Relaxed point defects in Sc2AgZn (Fm-3m)

Each is one defect in a periodic cell, named by the atoms that it adds and removes. Nearby atoms may have rearranged, and its site needn't be the most stable one. Unless it was free, the lattice is the bulk crystal's, which may come from another functional.

One Zn vacancy (Ag12Sc24Zn11), relaxed in r2SCAN:
47
Lattice="0 6.7573 -6.7573 0 -6.7573 -6.7573 -10.1359 0 10.1359" pbc="T T T"
Sc -1.693 -1.687 -8.463
Sc -1.686 1.687 -8.43
Zn -3.391 -0.009 -6.765
Ag -3.297 -3.379 -6.749
Zn -0.062 -3.379 -6.743
Sc -1.689 -5.096 -5.068
Sc -5.082 -1.716 -5.077
Sc -1.689 -1.661 -5.068
Sc -5.057 1.675 -5.068
Sc -1.689 1.7 -5.068
Sc -1.689 5.057 -5.068
Zn -3.317 -3.379 -3.392
Ag -0.081 -3.379 -3.387
Ag -10.108 -0.001 -3.388
Zn -6.757 0 -3.379
Ag -3.406 0.001 -3.369
Zn -3.417 3.379 -3.372
Ag -6.811 -3.379 -3.32
Sc -5.062 -5.061 -1.708
Sc -8.457 -1.675 -1.689
Sc -5.062 -1.696 -1.708
Sc -1.686 -1.687 -1.673
Sc -8.433 1.716 -1.681
Sc -5.089 1.707 -1.662
Sc -1.693 1.687 -1.706
Sc -5.089 5.051 -1.662
Ag -6.757 -6.692 0
Ag -10.11 -3.379 -0.002
Zn -6.757 -3.379 0
Ag -3.405 -3.379 0.002
Ag -6.757 -0.065 0
Zn -10.124 0.009 0.008
Zn -3.391 0.009 -0.008
Sc -8.453 -5.061 1.708
Sc -8.453 -1.696 1.708
Sc -5.057 -1.675 1.689
Sc -8.426 1.707 1.662
Sc -5.082 1.716 1.681
Sc -8.426 5.051 1.662
Ag -6.704 -3.379 3.32
Ag -10.108 0.001 3.369
Zn -6.757 0 3.379
Ag -3.406 -0.001 3.388
Zn -10.098 3.379 3.372
Sc -8.433 -1.716 5.077
Sc -8.457 1.675 5.068
Zn -10.124 -0.009 6.765
